Relaxed structures from a DFT study of these cases:
- the reaction Ti(hfac)2* + Hhfac(g) → Ti(hfac)3* + H* (on O) at a top Ti atom (originally bonded to 5 O) on bare anatase TiO2(101)
- a top Ti atom (originally bonded to 5 O) carrying 2 hfac (the surface has 2 H on its O atoms) on bare anatase TiO2(101)
- a top Ti atom (originally bonded to 5 O) carrying 3 hfac (the surface has 3 H on its O atoms) on bare anatase TiO2(101)

They can include metastable forms and reference structures, such as a clean host or a free molecule. Learned potentials proposed many of the starting structures, and made any amorphous part.

A slab (C15F18H6O134Ti64), relaxed in r2SCAN+rVV10 with the first 48 atoms held:
237
Lattice="12.7285 0 0 -3.7716 12.1569 0 0 0 32.5" pbc="T T F"
O 11.499 0.903 6
O 6.255 2.423 6
O 1.01 3.942 6
O 8.494 5.462 6
O 3.249 6.982 6
O -1.995 8.501 6
O 5.488 10.021 6
O 0.244 11.54 6
O 8.688 0.63 6.66
O 3.443 2.15 6.66
O 10.927 3.67 6.66
O 5.682 5.189 6.66
O 0.438 6.709 6.66
O 7.922 8.229 6.66
O 2.677 9.748 6.66
O -2.568 11.268 6.66
Ti 2.732 0.33 6.878
Ti 10.216 1.849 6.878
Ti 4.971 3.369 6.878
Ti -0.273 4.889 6.878
Ti 7.211 6.408 6.878
Ti 1.966 7.928 6.878
Ti 9.45 9.448 6.878
Ti 4.205 10.967 6.878
Ti 12.449 0.203 7.408
O 1.151 1.494 7.402
Ti 7.205 1.722 7.408
O 8.635 3.014 7.402
Ti 1.96 3.242 7.408
O 3.39 4.533 7.402
Ti 9.444 4.762 7.408
O -1.854 6.053 7.402
Ti 4.199 6.281 7.408
O 5.63 7.573 7.402
Ti -1.045 7.801 7.408
O 0.385 9.092 7.402
Ti 6.439 9.32 7.408
O 7.869 10.612 7.402
Ti 1.194 10.84 7.408
O 2.624 12.132 7.402
O 10.98 1.286 8.378
O 5.735 2.806 8.378
O 0.491 4.326 8.378
O 7.974 5.845 8.378
O 2.73 7.365 8.378
O -2.515 8.884 8.378
O 4.969 10.404 8.378
O -0.276 11.924 8.378
O 9.786 4.51 9.447
O 4.543 6.027 9.449
O -0.702 7.549 9.447
O 6.782 9.068 9.449
O -3.705 12.107 9.446
O 7.548 1.47 9.452
O 2.308 2.987 9.453
O 1.538 10.587 9.459
Ti 11.387 0.988 10.321
Ti 6.142 2.506 10.321
Ti 0.905 4.019 10.319
Ti 8.378 5.547 10.32
Ti 3.134 7.066 10.322
Ti -2.111 8.586 10.321
Ti 5.374 10.107 10.322
Ti 0.131 11.624 10.32
O 4.702 1.222 10.381
O -0.542 2.743 10.381
O 6.937 4.265 10.379
O 1.696 5.781 10.383
O 9.175 7.305 10.379
O 3.928 8.826 10.381
O -1.31 10.343 10.378
O 6.172 11.862 10.383
O 2.376 0.593 10.929
O 9.86 2.114 10.923
O 4.613 3.631 10.933
O -0.631 5.151 10.919
O 6.851 6.671 10.933
O 1.608 8.19 10.935
O 9.092 9.712 10.931
O 3.847 11.231 10.936
Ti 8.433 0.821 10.994
Ti 3.192 2.335 11.004
Ti 10.672 3.862 10.984
Ti 5.423 5.38 10.988
Ti 0.177 6.895 10.984
Ti 7.661 8.419 10.989
Ti 2.422 9.935 11
Ti -2.825 11.458 10.984
O 12.247 0.357 11.841
O 6.99 1.877 11.849
O 1.758 3.386 11.847
O 9.233 4.918 11.842
O 3.996 6.443 11.843
O -1.256 7.958 11.842
O 6.223 9.47 11.843
O 0.981 10.999 11.859
O 11.004 3.614 12.943
O 0.506 6.639 12.944
O 8.773 0.582 12.953
O 3.541 2.072 12.975
O 5.757 5.121 12.959
O 8.003 8.174 12.956
O 2.755 9.695 12.97
O -2.471 11.211 12.953
Ti 12.593 0.11 13.808
Ti 7.332 1.628 13.806
Ti 2.109 3.121 13.806
Ti 9.57 4.67 13.805
Ti 4.319 6.166 13.811
Ti -0.917 7.706 13.806
Ti 6.583 9.241 13.811
Ti 1.323 10.746 13.798
O 5.911 0.327 13.887
O 0.675 1.847 13.871
O 8.138 3.377 13.879
O 2.902 4.88 13.86
O 10.381 6.417 13.876
O 5.142 7.932 13.893
O -0.098 9.453 13.873
O 7.389 10.976 13.86
O 11.073 1.227 14.39
O 5.826 2.738 14.449
O 0.577 4.253 14.398
O 8.053 5.788 14.405
O 2.808 7.292 14.395
O -2.429 8.821 14.413
O 5.063 10.35 14.406
Ti 4.393 1.449 14.543
Ti -0.864 2.986 14.466
Ti 6.613 4.502 14.488
Ti 1.369 6.006 14.463
Ti 8.853 7.543 14.484
Ti 3.652 9.027 14.476
Ti -1.632 10.577 14.482
O -0.179 11.851 14.458
Ti 5.865 12.101 14.479
O 8.208 0.966 15.342
O 10.458 4.019 15.334
O -0.026 7.065 15.338
O -3.039 11.609 15.348
O 2.976 2.491 15.359
O 5.184 5.541 15.353
O 7.443 8.6 15.35
O 2.213 10.083 15.382
O -0.471 2.67 16.406
O 7.017 4.271 16.428
O 1.759 5.69 16.395
O 9.222 7.249 16.425
O 3.994 8.783 16.431
O -1.251 10.244 16.429
O 6.289 11.848 16.415
O 4.808 1.158 16.496
H 4.754 8.266 16.751
O 6.329 7.066 17.346
Ti 2.539 9.861 17.288
Ti 8.541 0.763 17.355
O 1.879 0.937 17.368
Ti 3.344 2.223 17.382
O 9.355 2.509 17.361
Ti 10.796 3.773 17.383
O 4.1 3.999 17.403
Ti 5.576 5.386 17.402
O -1.143 5.521 17.351
Ti 0.299 6.792 17.371
Ti 7.721 8.294 17.403
O 1.143 8.528 17.424
O 8.572 10.104 17.401
Ti -2.69 11.334 17.395
O 3.37 11.57 17.449
Ti 0.303 2.109 17.902
Ti 7.778 3.677 17.915
Ti 2.469 5.046 17.892
Ti 10.008 6.69 17.916
Ti -0.458 9.694 17.921
Ti 7.063 11.356 17.948
Ti 5.57 0.596 18.076
O 7.066 1.866 18.066
O -1.178 7.883 18.133
O 1.062 10.914 18.058
O 12.357 0.319 18.205
O 1.81 3.288 18.154
O 9.322 4.869 18.16
O 3.981 6.234 18.342
O 6.403 9.545 18.313
H 3.842 7.184 18.491
H 5.492 9.362 18.59
O 9.489 0.106 18.774
O 4.198 1.544 18.842
O 11.749 3.072 18.784
O 6.517 4.652 18.802
O 1.215 6.053 18.771
O 8.718 7.625 18.793
O -1.718 10.658 18.812
O 3.408 9.115 18.94
O 6.101 0.248 20.187
Ti 3.323 9.028 20.678
F 7.36 11.05 20.717
F 5.962 2.797 20.837
O 1.593 9.861 20.779
F 1.753 4.147 20.947
F 7.353 6.649 21.001
O 2.36 7.307 21.008
O 4.936 7.863 21.005
O 4.68 10.458 21.021
C 5.335 0.517 21.122
F -0.84 8.741 21.109
F 10.052 0.643 21.444
C 2.719 6.22 21.525
C 0.729 10.433 21.522
C 5.321 1.971 21.645
F 0.399 5.706 21.625
C 5.055 6.73 21.559
C 6.648 11.559 21.746
F 4.069 2.427 21.825
C 1.605 5.191 21.784
C 0.693 11.777 21.788
C 4.022 5.861 21.865
C 6.492 6.39 21.971
C 5.42 10.675 22.028
C -0.323 9.481 22.1
H 4.222 4.906 22.322
F 6.622 5.114 22.346
H 3.73 0.008 22.478
F -1.318 10.131 22.707
F 5.933 1.999 22.85
O 3.195 9.116 22.81
F 7.47 11.611 22.8
F 1.71 4.717 23.037
F 6.807 7.164 23.034
F 0.236 8.648 22.987
C 5.214 10.231 23.323
C 4.057 9.508 23.626
H 5.91 10.492 24.102
C 3.746 9.14 25.086
F 3.635 7.811 25.2
F 2.585 9.691 25.455
F 4.695 9.554 25.932

A slab (C15F18H6O134Ti64), relaxed in r2SCAN+rVV10 with the first 48 atoms held:
237
Lattice="12.7285 0 0 -3.7716 12.1569 0 0 0 32.5" pbc="T T F"
O 11.499 0.903 6
O 6.255 2.423 6
O 1.01 3.942 6
O 8.494 5.462 6
O 3.249 6.982 6
O -1.995 8.501 6
O 5.488 10.021 6
O 0.244 11.54 6
O 8.688 0.63 6.66
O 3.443 2.15 6.66
O 10.927 3.67 6.66
O 5.682 5.189 6.66
O 0.438 6.709 6.66
O 7.922 8.229 6.66
O 2.677 9.748 6.66
O -2.568 11.268 6.66
Ti 2.732 0.33 6.878
Ti 10.216 1.849 6.878
Ti 4.971 3.369 6.878
Ti -0.273 4.889 6.878
Ti 7.211 6.408 6.878
Ti 1.966 7.928 6.878
Ti 9.45 9.448 6.878
Ti 4.205 10.967 6.878
Ti 12.449 0.203 7.408
O 1.151 1.494 7.402
Ti 7.205 1.722 7.408
O 8.635 3.014 7.402
Ti 1.96 3.242 7.408
O 3.39 4.533 7.402
Ti 9.444 4.762 7.408
O -1.854 6.053 7.402
Ti 4.199 6.281 7.408
O 5.63 7.573 7.402
Ti -1.045 7.801 7.408
O 0.385 9.092 7.402
Ti 6.439 9.32 7.408
O 7.869 10.612 7.402
Ti 1.194 10.84 7.408
O 2.624 12.132 7.402
O 10.98 1.286 8.378
O 5.735 2.806 8.378
O 0.491 4.326 8.378
O 7.974 5.845 8.378
O 2.73 7.365 8.378
O -2.515 8.884 8.378
O 4.969 10.404 8.378
O -0.276 11.924 8.378
O 9.784 4.509 9.448
O -0.703 7.551 9.443
O 7.548 1.468 9.451
O 2.308 2.988 9.454
O 4.541 6.026 9.451
O 6.784 9.072 9.455
O 1.54 10.587 9.464
O -3.706 12.105 9.453
Ti 11.391 0.983 10.323
Ti 6.137 2.503 10.322
Ti 0.907 4.016 10.319
Ti 8.376 5.546 10.321
Ti 3.133 7.067 10.321
Ti -2.111 8.597 10.319
Ti 5.366 10.112 10.314
Ti 0.152 11.61 10.302
O 4.701 1.222 10.381
O -0.545 2.743 10.38
O 6.936 4.265 10.378
O 1.697 5.78 10.381
O 9.172 7.309 10.377
O 3.934 8.823 10.388
O -1.31 10.345 10.379
O 6.174 11.859 10.384
O 2.372 0.596 10.929
O 9.858 2.112 10.927
O 4.615 3.629 10.941
O -0.632 5.152 10.919
O 6.851 6.673 10.928
O 1.609 8.189 10.928
O 9.094 9.712 10.943
O 3.849 11.23 10.935
Ti 8.433 0.825 10.992
Ti 3.187 2.326 11.008
Ti 10.671 3.861 10.983
Ti 5.423 5.376 10.987
Ti 0.177 6.894 10.972
Ti 7.67 8.416 10.985
Ti -2.815 11.467 10.999
Ti 2.436 9.923 11.057
O 12.243 0.358 11.847
O 6.996 1.877 11.846
O 1.752 3.388 11.846
O 9.232 4.923 11.843
O 3.995 6.446 11.848
O -1.257 7.956 11.836
O 6.216 9.47 11.852
O 0.973 11.005 11.852
O 11.002 3.614 12.943
O 0.514 6.657 12.934
O 8.764 0.567 12.959
O 3.527 2.075 12.978
O 5.77 5.141 12.953
O 7.99 8.164 12.963
O 2.746 9.694 12.988
O -2.476 11.219 12.97
Ti 12.585 0.102 13.816
Ti 7.323 1.623 13.808
Ti 2.106 3.128 13.807
Ti 9.565 4.664 13.807
Ti 4.319 6.19 13.805
Ti -0.915 7.731 13.794
Ti 6.532 9.246 13.773
Ti 1.339 10.739 13.766
O 5.895 0.342 13.873
O 0.668 1.848 13.878
O 8.142 3.376 13.864
O 2.898 4.894 13.851
O 10.376 6.424 13.87
O 5.139 7.933 13.918
O -0.112 9.467 13.868
O 7.371 10.972 13.864
O 11.062 1.228 14.396
O 5.822 2.744 14.42
O 0.568 4.26 14.383
O 8.065 5.784 14.449
Ti 1.365 6.008 14.439
O 2.812 7.294 14.439
O -2.433 8.829 14.396
Ti 4.385 1.448 14.548
Ti -0.863 2.982 14.46
Ti 6.615 4.496 14.471
Ti 8.877 7.54 14.461
O 5.055 10.341 14.456
Ti -1.622 10.597 14.512
O -0.196 11.867 14.482
Ti 5.856 12.106 14.485
Ti 3.645 9.02 14.67
O 10.45 4.014 15.333
O 5.196 5.52 15.345
O -0.036 7.067 15.325
O 8.199 0.967 15.352
O 2.97 2.521 15.364
O 7.442 8.604 15.359
O 2.154 10.144 15.36
O -3.059 11.615 15.363
O -0.471 2.683 16.407
O 7.008 4.2 16.421
O 1.723 5.675 16.38
O 9.271 7.321 16.447
O 6.294 11.858 16.425
O 4.815 1.224 16.488
O 3.887 8.819 16.512
O -1.304 10.216 16.458
Ti 7.63 8.302 17.246
Ti 2.547 9.861 17.232
O -1.17 5.54 17.315
Ti 0.31 6.842 17.347
O 6.479 6.967 17.35
Ti 8.528 0.736 17.378
O 1.873 0.959 17.377
Ti 3.327 2.223 17.386
O 9.359 2.496 17.37
Ti 10.774 3.746 17.376
O 4.109 4.006 17.448
Ti 5.566 5.317 17.356
O 1.081 8.548 17.362
Ti -2.71 11.33 17.407
O 8.577 10.105 17.454
O 3.364 11.578 17.451
H 3.931 7.292 17.789
Ti 0.31 2.132 17.904
Ti 7.772 3.648 17.923
Ti 2.485 5.092 17.86
Ti 10.097 6.654 17.862
O 0.966 11 17.901
Ti 7.067 11.352 17.943
Ti -0.448 9.739 17.965
Ti 5.544 0.58 18.062
O 7.081 1.844 18.12
O 4.002 6.36 18.068
O 12.339 0.34 18.203
O 1.808 3.326 18.155
O 9.317 4.875 18.16
O -1.188 7.871 18.169
O 6.371 9.503 18.222
H 5.435 9.294 18.344
O 9.485 0.071 18.79
O 4.2 1.565 18.841
O 11.741 3.093 18.781
O 6.504 4.622 18.793
O 1.247 6.104 18.755
O -1.739 10.696 18.835
O 8.695 7.569 18.886
O 3.023 9.25 19.056
H 8.129 7.111 19.52
O 2.149 12.151 20.176
O 0.698 9.812 20.388
Ti 2.686 9.278 20.73
F 6.182 2.498 20.907
F 6.57 6.877 20.852
C 5.072 0.397 21.006
F -1.658 8.79 20.987
O 4.254 10.561 21.023
F 6.881 11.003 21.048
F 1.034 4.216 21.053
F -0.362 5.882 21.082
C -0.05 10.541 21.122
O 1.648 7.595 21.169
C 1.957 6.389 21.312
O 4.185 8.061 21.309
C 3.259 5.886 21.394
C 4.289 6.807 21.44
F 9.816 0.808 21.487
H 3.447 4.832 21.532
C 0.199 11.844 21.5
C 5.293 1.805 21.599
C 0.784 5.426 21.567
F 4.154 2.512 21.678
C -1.289 9.843 21.709
F 5.864 5.05 21.791
C 5.72 6.37 21.764
F -2.33 10.673 21.832
C 6.135 11.703 21.91
C 4.732 11.08 22.061
H 3.287 0.179 22.177
O 2.222 9.935 22.631
F 5.762 1.665 22.861
F 0.645 5.282 22.9
F -0.97 9.403 22.944
F 6.076 6.86 22.959
F 6.779 11.71 23.087
C 4.115 11.17 23.309
C 2.861 10.604 23.488
H 4.602 11.686 24.12
F 0.949 11.358 24.636
C 2.13 10.757 24.827
F 1.903 9.553 25.364
F 2.829 11.482 25.707

A slab (C15F18H6O134Ti64), relaxed in r2SCAN+rVV10 with the first 48 atoms held:
237
Lattice="12.7285 0 0 -3.7716 12.1569 0 0 0 32.5" pbc="T T F"
O 11.499 0.903 6
O 6.255 2.423 6
O 1.01 3.942 6
O 8.494 5.462 6
O 3.249 6.982 6
O -1.995 8.501 6
O 5.488 10.021 6
O 0.244 11.54 6
O 8.688 0.63 6.66
O 3.443 2.15 6.66
O 10.927 3.67 6.66
O 5.682 5.189 6.66
O 0.438 6.709 6.66
O 7.922 8.229 6.66
O 2.677 9.748 6.66
O -2.568 11.268 6.66
Ti 2.732 0.33 6.878
Ti 10.216 1.849 6.878
Ti 4.971 3.369 6.878
Ti -0.273 4.889 6.878
Ti 7.211 6.408 6.878
Ti 1.966 7.928 6.878
Ti 9.45 9.448 6.878
Ti 4.205 10.967 6.878
Ti 12.449 0.203 7.408
O 1.151 1.494 7.402
Ti 7.205 1.722 7.408
O 8.635 3.014 7.402
Ti 1.96 3.242 7.408
O 3.39 4.533 7.402
Ti 9.444 4.762 7.408
O -1.854 6.053 7.402
Ti 4.199 6.281 7.408
O 5.63 7.573 7.402
Ti -1.045 7.801 7.408
O 0.385 9.092 7.402
Ti 6.439 9.32 7.408
O 7.869 10.612 7.402
Ti 1.194 10.84 7.408
O 2.624 12.132 7.402
O 10.98 1.286 8.378
O 5.735 2.806 8.378
O 0.491 4.326 8.378
O 7.974 5.845 8.378
O 2.73 7.365 8.378
O -2.515 8.884 8.378
O 4.969 10.404 8.378
O -0.276 11.924 8.378
O 7.547 1.469 9.45
O 2.304 2.99 9.446
O 9.783 4.509 9.45
O -0.701 7.552 9.448
O -3.708 12.104 9.449
O 4.546 6.031 9.453
O 6.785 9.064 9.457
O 1.541 10.587 9.456
Ti 11.387 0.983 10.323
Ti 6.137 2.506 10.323
Ti 0.898 4.026 10.321
Ti 8.373 5.544 10.323
Ti 3.138 7.07 10.325
Ti -2.109 8.591 10.32
Ti 5.369 10.107 10.31
Ti 0.149 11.612 10.311
O 4.697 1.227 10.374
O -0.547 2.744 10.38
O 6.936 4.265 10.381
O 1.695 5.785 10.381
O 9.174 7.304 10.375
O 3.94 8.823 10.392
O -1.312 10.342 10.377
O 6.173 11.857 10.384
O 2.37 0.595 10.931
O 9.857 2.112 10.925
O 4.613 3.634 10.932
O -0.633 5.153 10.919
O 6.855 6.671 10.944
O 1.61 8.192 10.931
O 9.092 9.708 10.935
O 3.852 11.23 10.932
Ti 8.428 0.824 10.991
Ti 3.182 2.332 10.983
Ti 10.671 3.86 10.982
Ti 5.419 5.377 10.995
Ti 0.182 6.898 10.982
Ti 7.677 8.411 10.992
Ti 2.425 9.936 11.042
Ti -2.817 11.463 10.987
O 12.243 0.355 11.844
O 6.993 1.877 11.845
O 1.749 3.394 11.84
O 9.233 4.925 11.849
O 3.994 6.438 11.849
O -1.266 7.949 11.846
O 0.977 11.005 11.841
O 6.237 9.47 11.851
O 3.529 2.096 12.949
O 11.003 3.615 12.943
O 0.512 6.646 12.941
O 8.771 0.58 12.955
O 5.769 5.131 12.967
O 8.021 8.161 12.992
O 2.745 9.702 12.975
O -2.492 11.19 12.957
Ti 12.587 0.094 13.809
Ti 7.326 1.619 13.816
Ti 2.099 3.14 13.807
Ti 9.553 4.659 13.806
Ti 4.334 6.193 13.821
Ti -0.911 7.724 13.801
Ti 6.547 9.237 13.757
O -0.115 9.456 13.85
Ti 1.359 10.723 13.804
O 5.908 0.336 13.865
O 0.67 1.845 13.866
O 8.136 3.377 13.868
O 2.908 4.891 13.862
O 10.376 6.418 13.898
O 5.15 7.933 13.888
O 7.387 10.963 13.877
O 11.07 1.221 14.395
O 5.82 2.737 14.429
Ti -0.858 2.973 14.448
O 0.573 4.259 14.387
Ti 1.384 6.011 14.449
O 2.817 7.296 14.42
O 5.061 10.351 14.402
O -0.204 11.872 14.389
Ti 4.372 1.445 14.473
Ti 6.606 4.493 14.495
O 8.066 5.775 14.472
Ti 8.891 7.524 14.517
O -2.417 8.813 14.482
Ti -1.611 10.593 14.485
Ti 5.854 12.102 14.475
Ti 3.647 9.037 14.621
O 2.975 2.497 15.346
O 10.441 3.989 15.333
O -0.009 7.081 15.327
O 8.209 0.965 15.354
O 5.204 5.54 15.364
O 7.426 8.588 15.377
O 2.143 10.127 15.374
O -3.04 11.611 15.352
O 4.765 1.122 16.424
O -0.463 2.689 16.398
O 6.983 4.167 16.442
O 1.738 5.683 16.393
O 3.975 8.836 16.424
O -1.171 10.347 16.435
O 6.285 11.838 16.419
O 9.223 7.256 16.542
Ti 7.634 8.284 17.224
Ti 10.739 3.732 17.345
O -1.192 5.554 17.295
Ti 0.33 6.868 17.329
Ti 2.691 9.747 17.311
Ti 8.546 0.686 17.398
O 1.88 0.968 17.387
Ti 3.34 2.23 17.388
O 9.353 2.461 17.391
O 4.089 3.994 17.394
Ti 5.556 5.328 17.406
O 6.478 6.942 17.396
O 1.154 8.55 17.402
O 8.594 10.097 17.414
Ti -2.686 11.342 17.383
O 3.39 11.551 17.413
Ti 5.537 0.542 17.922
Ti 0.305 2.136 17.896
Ti 7.746 3.608 17.936
Ti 2.461 5.089 17.905
Ti -0.411 9.767 17.941
Ti 7.099 11.315 17.907
Ti 10.151 6.613 17.973
O -1.179 7.941 18.034
O 7.073 1.778 18.141
O 9.287 4.846 18.137
O 12.348 0.337 18.153
O 1.815 3.311 18.184
O 3.996 6.266 18.245
O 6.382 9.488 18.224
O 1.098 10.924 18.212
H 5.44 9.291 18.39
H 3.905 7.22 18.451
O 9.521 0.007 18.815
O 4.284 1.534 18.8
O 11.722 3.097 18.767
O 6.491 4.581 18.819
O 1.217 6.117 18.756
O -1.748 10.658 18.808
O 3.52 9.056 18.903
O 8.674 7.705 18.967
H 3.043 9.203 19.728
O -1.64 6.107 19.965
F -0.016 9.044 20.488
Ti 8.312 7.87 20.689
F 0.659 4.205 20.825
C -1.532 5.212 20.803
O 7.884 9.893 20.755
F 11.696 0.399 20.914
F 7.638 2.88 20.882
O 6.346 7.713 20.857
O -2.525 8.507 20.971
O 8.482 6.039 21.073
F 3.875 6.791 21.058
C 10.142 4.382 21.281
C 8.859 4.843 21.333
C 6.896 10.447 21.317
C 5.5 8.496 21.377
C -0.144 5.042 21.482
F -0.453 10.92 21.497
F 0.457 6.229 21.584
C -0.507 9.594 21.616
H 10.372 3.416 21.711
C 5.692 9.841 21.657
C 7.761 3.875 21.79
C 4.195 7.819 21.825
F 3.164 8.688 21.832
C 7.131 11.903 21.753
F 9.769 0.431 21.904
F 6.59 4.476 21.924
C -1.95 9.13 21.9
H 4.904 10.42 22.111
F 0.305 9.234 22.618
F -0.3 4.554 22.728
O 8.265 8.185 22.773
F 8.082 3.297 22.958
F 7.748 11.86 22.957
F 4.362 7.382 23.082
C -2.479 9.418 23.153
C 9.012 8.881 23.506
H -1.904 9.98 23.871
C 8.478 9.081 24.931
F 7.205 9.488 24.893
F 8.525 7.921 25.599
F 9.186 9.986 25.615
